Relaxed surfaces of MoS2 (P63/mmc)

Miller indices refer to the conventional cell with roughly a = 3.2 Å, c = 12.3 Å. A slab's termination, or an adsorbate's site, needn't be the most stable one. Unless it was free, the lattice is the bulk crystal's, which may come from another functional.

A (0001) slab (2 Mo and 4 S atoms), relaxed in r2SCAN+rVV10:
6
Lattice="3.1112 0 0 -1.5556 2.6944 0 0 0 23.6314" pbc="T T F"
S 0 1.796 7.1
Mo 1.556 0.898 8.676
S 0 1.796 10.252
S 1.556 0.898 13.379
Mo 0 1.796 14.956
S 1.556 0.898 16.532

A (0001) slab (4 Mo and 8 S atoms), relaxed in r2SCAN+rVV10 with the first 6 atoms held:
12
Lattice="3.1112 0 0 -1.5556 2.6944 0 0 0 35.5312" pbc="T T F"
S 1.556 0.898 13.24
Mo 0 1.796 14.791
S 1.556 0.898 16.341
S 0 1.796 19.19
Mo 1.556 0.898 20.741
S 0 1.796 22.291
S 0 1.796 6.95
Mo 1.556 0.898 8.526
S 0 1.796 10.102
S 1.556 0.898 25.429
Mo 0 1.796 27.005
S 1.556 0.898 28.581
